Relaxed structures: R-3c Al2O3(0001) on R-3 NaBiO3(0001)

4 cells of Al2O3(0001) on 3 of NaBiO3(0001), with [2-1-10] along [10-10]; the film is strained by +1.7% and +1.7% in the plane and −0.7% along its normal. The learned potential PET-MAD placed the film on the substrate, for up to three pairs of terminations. DFT then relaxed up to 6 Å on each side of the interface, with the rest of the substrate held and the rest of the film rigid, and the same atoms of each slab alone.

The interface (64 Al, 24 Bi, 24 Na and 168 O atoms), relaxed in r2SCAN+rVV10:
280
Lattice="0 9.6631 0 -8.3685 -4.8316 0 0 0 50.4" pbc="T T F"
Na -5.58 -0.002 6.893
Na -2.791 4.829 6.893
Na -0.001 9.661 6.893
O -7.279 -3.023 7.622
O -4.554 -1.851 7.621
O -7.692 0.036 7.621
O -2.113 0.036 7.621
O -4.49 1.809 7.622
O -7.344 2.981 7.621
O -1.765 2.981 7.621
O -4.902 4.868 7.621
O -1.7 6.64 7.622
Bi -5.578 3.22 8.716
Bi 0.001 3.22 8.716
Bi -2.789 8.052 8.716
Bi -8.367 1.61 8.887
Bi -2.788 1.61 8.887
Bi -5.578 6.442 8.887
O -6.678 -1.796 9.992
O -3.473 -0.055 9.993
O -6.584 1.847 9.992
O -1.004 1.847 9.992
O -3.888 3.036 9.992
O -6.263 4.776 9.993
O -0.684 4.776 9.993
O -3.794 6.679 9.992
O -1.099 7.868 9.992
Na -5.58 -0.001 11.01
Na -0.001 -0.001 11.01
Na -2.791 4.83 11.01
Na -2.789 -1.611 11.882
Na -5.579 3.221 11.882
Na 0 3.221 11.882
O -7.396 -3.474 12.874
O -4.889 -1.521 12.874
O -7.241 0.163 12.874
O -1.662 0.163 12.874
O -4.606 1.358 12.874
O -7.679 3.31 12.874
O -2.1 3.311 12.874
O -4.452 4.995 12.874
O -1.817 6.189 12.874
Bi -5.579 -3.221 13.884
Bi -2.789 1.61 13.884
Bi 0 6.442 13.884
Bi -5.579 0 14.235
Bi 0 0 14.235
Bi -2.789 4.832 14.235
O -6.269 -1.7 15.246
O -3.762 0.253 15.246
O -6.707 1.447 15.246
O -1.127 1.447 15.246
O -3.479 3.132 15.246
O -6.552 5.084 15.246
O -0.973 5.084 15.246
O -3.917 6.279 15.246
O -0.69 7.963 15.246
Na -2.789 -1.611 16.238
Na -5.579 3.221 16.238
Na 0 3.221 16.238
Na -5.579 -3.221 17.092
Na -2.789 1.61 17.092
Na 0 6.442 17.092
O -7.679 -3.132 18.084
O -4.452 -1.447 18.084
O -7.396 -0.253 18.084
O -1.817 -0.253 18.084
O -4.889 1.7 18.084
O -7.241 3.384 18.084
O -1.662 3.385 18.084
O -4.606 4.579 18.084
O -2.1 6.532 18.084
Bi -5.579 0 19.095
Bi 0 0 19.095
Bi -2.789 4.832 19.095
Bi -2.789 -1.611 19.445
Bi -5.579 3.221 19.445
Bi 0 3.221 19.445
O -6.552 -1.358 20.456
O -3.917 -0.163 20.456
O -6.269 1.521 20.456
O -0.69 1.521 20.456
O -3.762 3.474 20.456
O -6.707 4.668 20.456
O -1.127 4.668 20.456
O -3.479 6.353 20.456
O -0.973 8.306 20.456
Na -5.578 -3.218 21.438
Na -8.365 1.607 21.439
Na -2.792 1.608 21.438
Na -8.364 4.829 22.321
Na -2.786 4.829 22.281
Na -5.575 -0.003 22.375
O -7.238 -3.034 23.274
O -4.532 -1.935 23.341
O -7.767 0.059 23.34
O -2.118 0.07 23.273
O -4.422 1.864 23.341
O -7.365 2.953 23.274
O -1.842 3.098 23.432
O -4.754 4.877 23.433
O -1.756 6.509 23.431
Bi -8.346 -1.638 24.414
Bi -2.772 -1.589 24.414
Bi -5.602 3.214 24.415
Bi -8.361 1.635 24.633
Bi -2.76 1.591 24.632
Bi -5.598 6.425 24.633
O -6.642 -1.751 25.599
O -3.525 -0.056 25.599
O -6.552 1.795 25.599
O -0.965 1.808 25.618
O -6.307 4.762 25.621
O -1.079 7.911 25.62
O -3.972 2.826 25.918
O -0.456 4.798 25.918
O -3.921 6.857 25.918
Na -8.363 4.827 26.539
Na -2.783 4.827 26.463
Na -5.572 -0.005 26.565
Al -4.171 2.486 27.791
Al -0.059 4.793 27.79
Al -4.114 7.201 27.79
O -5.532 -1.55 28.284
O -6.928 0.734 28.284
O -4.253 0.8 28.284
O -0.023 3.156 28.342
O -5.607 3.273 28.342
O -2.7 3.259 28.31
O -4.179 5.539 28.31
O -1.465 5.68 28.31
O -2.714 8.051 28.342
O -1.398 0.849 28.364
O -6.918 5.617 28.365
O -0.029 8.013 28.364
Al -6.918 -2.399 29.109
Al -2.824 0.025 29.109
Al -6.971 2.358 29.109
Al -8.36 4.826 29.057
Al -2.781 4.826 29.267
Al -1.412 2.425 29.397
Al -5.545 4.841 29.397
Al -1.387 7.213 29.397
Al -5.571 -0.005 29.482
O -8.288 -3.277 30.406
O -1.379 -0.723 30.407
O -7.045 3.984 30.407
O -5.668 -3.157 30.452
O -6.952 -0.959 30.454
O -4.054 -0.724 30.454
O -2.793 1.487 30.452
O -8.252 1.655 30.451
O -5.707 1.667 30.454
O -4.089 4.1 30.471
O -1.499 4.057 30.471
O -2.757 6.321 30.471
Al -4.181 2.423 31.278
Al 0 4.816 31.278
Al -4.163 7.24 31.278
Al -8.361 4.826 31.477
Al -6.931 -2.408 31.764
Al -2.809 0.018 31.763
Al -6.972 2.374 31.763
Al -2.781 4.826 31.819
O -5.453 -1.683 32.621
O -8.361 -1.48 32.62
O -7.082 0.732 32.62
O -1.269 0.733 32.621
O -4.177 0.935 32.62
O -5.453 3.149 32.621
O -2.898 3.147 32.62
O -8.361 3.351 32.62
O -7.082 5.563 32.62
O -1.269 5.564 32.621
O -4.177 5.767 32.62
O -2.898 7.979 32.62
Al -5.571 -0.005 33.442
Al -1.386 2.411 33.442
Al -5.571 4.827 33.442
Al -1.386 7.242 33.442
Al -8.36 -0.005 33.943
Al -4.176 2.411 33.943
Al -8.36 4.827 33.943
Al -4.176 7.242 33.943
O -6.848 -0.742 34.764
O -4.293 -0.743 34.764
O -5.571 1.47 34.763
O -2.664 1.674 34.764
O -0.108 1.673 34.764
O -1.386 3.885 34.763
O -6.848 4.089 34.764
O -4.293 4.088 34.764
O -5.571 6.301 34.763
O -2.664 6.505 34.764
O -0.108 6.504 34.764
O -1.386 8.717 34.763
Al -6.964 -2.421 35.584
Al -2.78 -0.005 35.584
Al -6.964 2.411 35.584
Al -2.78 4.827 35.584
Al -5.57 -0.005 36.086
Al -1.386 2.411 36.086
Al -5.57 4.826 36.086
Al -1.386 7.242 36.086
O -6.966 -3.896 36.907
O -8.243 -1.683 36.907
O -5.688 -1.684 36.906
O -2.782 -1.48 36.907
O -4.059 0.733 36.907
O -1.504 0.732 36.906
O -6.966 0.935 36.907
O -8.243 3.149 36.907
O -5.688 3.147 36.906
O -2.782 3.351 36.907
O -4.059 5.564 36.907
O -1.504 5.563 36.906
Al -8.36 -0.005 37.728
Al -4.176 2.411 37.728
Al -8.36 4.827 37.728
Al -4.176 7.242 37.728
Al -6.965 -2.421 38.229
Al -2.781 -0.005 38.229
Al -6.965 2.411 38.229
Al -2.781 4.827 38.229
O -8.36 -3.362 39.049
O -4.176 -0.946 39.049
O -8.36 1.47 39.049
O -5.453 1.674 39.05
O -4.176 3.885 39.049
O -1.269 4.089 39.05
O -5.453 6.505 39.05
O -1.269 8.921 39.05
O -7.082 -0.743 39.05
O -2.898 1.673 39.05
O -7.082 4.088 39.05
O -2.898 6.504 39.05
Al -5.57 -0.005 39.879
Al -1.385 2.411 39.879
Al -5.57 4.827 39.879
Al -1.385 7.243 39.879
Al -8.36 -0.006 40.345
Al -4.176 2.41 40.345
Al -8.36 4.826 40.345
Al -4.176 7.242 40.345
O -5.565 -1.505 41.213
O -6.874 0.74 41.213
O -4.275 0.749 41.213
O -1.381 0.911 41.213
O -2.69 3.156 41.213
O -0.091 3.165 41.213
O -5.565 3.327 41.213
O -6.874 5.572 41.213
O -4.275 5.581 41.213
O -1.381 5.742 41.213
O -2.69 7.988 41.213
O -0.091 7.997 41.213
Al -6.966 -2.421 42.209
Al -2.782 -0.005 42.209
Al -6.966 2.411 42.209
Al -2.782 4.827 42.209
Al -5.572 -0.005 42.482
Al -1.387 2.411 42.482
Al -5.572 4.827 42.482
Al -1.387 7.243 42.482
O -5.664 -3.233 43.334
O -8.32 -3.141 43.336
O -6.913 -0.887 43.335
O -1.48 -0.817 43.334
O -4.135 -0.726 43.336
O -2.729 1.529 43.335
O -5.664 1.598 43.334
O -8.32 1.69 43.336
O -6.913 3.945 43.335
O -1.48 4.014 43.334
O -4.135 4.106 43.336
O -2.729 6.361 43.335
Al -8.361 -0.005 43.491
Al -4.177 2.411 43.491
Al -8.361 4.827 43.491
Al -4.177 7.243 43.491

The strained slab of R-3c Al2O3(0001) alone (64 Al and 96 O atoms), relaxed in r2SCAN+rVV10:
160
Lattice="0 9.6631 0 -8.3685 -4.8316 0 0 0 28.8" pbc="T T F"
Al -8.359 -0.006 6.795
Al -4.175 2.41 6.795
Al -8.359 4.825 6.795
Al -4.175 7.241 6.795
O -5.624 -1.539 6.897
O -4.215 0.713 6.897
O -6.87 0.808 6.897
O -1.439 0.877 6.897
O -0.031 3.129 6.897
O -2.686 3.223 6.897
O -5.624 3.293 6.897
O -4.215 5.545 6.897
O -6.87 5.638 6.897
O -1.439 5.709 6.897
O -0.031 7.961 6.897
O -2.685 8.055 6.897
Al -6.964 -2.422 7.744
Al -2.78 -0.006 7.744
Al -6.964 2.41 7.744
Al -2.78 4.826 7.744
Al -5.57 -0.006 8.017
Al -1.385 2.41 8.017
Al -5.569 4.825 8.017
Al -1.385 7.241 8.017
O -8.259 -3.178 9.02
O -5.662 -3.165 9.021
O -6.971 -0.923 9.02
O -4.075 -0.762 9.02
O -1.478 -0.75 9.021
O -2.787 1.493 9.02
O -8.259 1.654 9.021
O -5.662 1.666 9.021
O -6.971 3.909 9.021
O -4.075 4.069 9.02
O -1.478 4.082 9.02
O -2.787 6.325 9.02
Al -8.359 -0.006 9.894
Al -4.175 2.409 9.894
Al -8.359 4.825 9.894
Al -4.175 7.241 9.894
Al -6.964 -2.422 10.35
Al -2.78 -0.006 10.35
Al -6.964 2.409 10.35
Al -2.78 4.825 10.35
O -5.452 -1.684 11.187
O -8.36 -1.482 11.186
O -7.081 0.73 11.186
O -1.268 0.732 11.187
O -4.175 0.934 11.186
O -5.452 3.147 11.187
O -2.897 3.146 11.186
O -8.36 3.35 11.186
O -7.081 5.562 11.186
O -1.268 5.563 11.187
O -4.175 5.766 11.186
O -2.897 7.978 11.186
Al -5.569 -0.006 12.008
Al -1.385 2.41 12.008
Al -5.569 4.825 12.008
Al -1.385 7.241 12.008
Al -8.359 -0.006 12.509
Al -4.174 2.41 12.509
Al -8.359 4.825 12.509
Al -4.174 7.241 12.509
O -6.847 -0.743 13.33
O -4.291 -0.744 13.33
O -5.569 1.468 13.329
O -2.662 1.673 13.33
O -0.107 1.672 13.33
O -1.385 3.884 13.329
O -6.847 4.088 13.33
O -4.291 4.087 13.33
O -5.569 6.3 13.329
O -2.662 6.504 13.33
O -0.107 6.503 13.33
O -1.385 8.716 13.329
Al -6.963 -2.422 14.15
Al -2.779 -0.006 14.15
Al -6.963 2.41 14.15
Al -2.779 4.825 14.15
Al -5.569 -0.006 14.652
Al -1.384 2.409 14.652
Al -5.569 4.825 14.652
Al -1.384 7.241 14.652
O -6.965 -3.897 15.472
O -8.241 -1.684 15.473
O -5.686 -1.685 15.472
O -2.781 -1.482 15.472
O -4.057 0.732 15.473
O -1.502 0.73 15.472
O -6.965 0.934 15.472
O -8.241 3.147 15.473
O -5.686 3.146 15.472
O -2.781 3.35 15.472
O -4.057 5.563 15.473
O -1.502 5.562 15.472
Al -8.359 -0.006 16.294
Al -4.174 2.41 16.294
Al -8.359 4.825 16.294
Al -4.174 7.241 16.294
Al -6.964 -2.422 16.795
Al -2.78 -0.006 16.795
Al -6.964 2.41 16.795
Al -2.78 4.825 16.795
O -8.359 -3.363 17.615
O -4.174 -0.947 17.615
O -7.08 -0.744 17.616
O -8.359 1.468 17.615
O -5.452 1.672 17.616
O -2.896 1.672 17.616
O -4.174 3.884 17.615
O -7.08 4.087 17.616
O -1.268 4.088 17.616
O -5.452 6.504 17.616
O -2.896 6.503 17.616
O -1.268 8.92 17.616
Al -5.568 -0.006 18.445
Al -1.384 2.41 18.445
Al -5.568 4.826 18.445
Al -1.384 7.242 18.445
Al -8.359 -0.007 18.911
Al -4.174 2.409 18.911
Al -8.359 4.825 18.911
Al -4.174 7.24 18.911
O -5.564 -1.506 19.779
O -6.872 0.739 19.779
O -4.274 0.748 19.779
O -1.379 0.91 19.779
O -2.688 3.155 19.779
O -0.089 3.164 19.779
O -5.564 3.325 19.779
O -6.872 5.57 19.779
O -4.274 5.58 19.779
O -1.379 5.741 19.779
O -2.688 7.986 19.779
O -0.089 7.996 19.779
Al -6.965 -2.422 20.775
Al -2.781 -0.006 20.775
Al -6.965 2.41 20.775
Al -2.781 4.826 20.775
Al -5.57 -0.006 21.047
Al -1.386 2.41 21.047
Al -5.57 4.826 21.047
Al -1.386 7.241 21.047
O -5.662 -3.234 21.9
O -8.318 -3.142 21.902
O -6.912 -0.888 21.901
O -1.478 -0.819 21.9
O -4.134 -0.727 21.902
O -2.728 1.528 21.901
O -5.662 1.597 21.9
O -8.318 1.689 21.902
O -6.912 3.943 21.901
O -1.478 4.013 21.9
O -4.134 4.105 21.902
O -2.728 6.359 21.901
Al -8.36 -0.006 22.057
Al -4.175 2.41 22.057
Al -8.36 4.826 22.057
Al -4.175 7.242 22.057
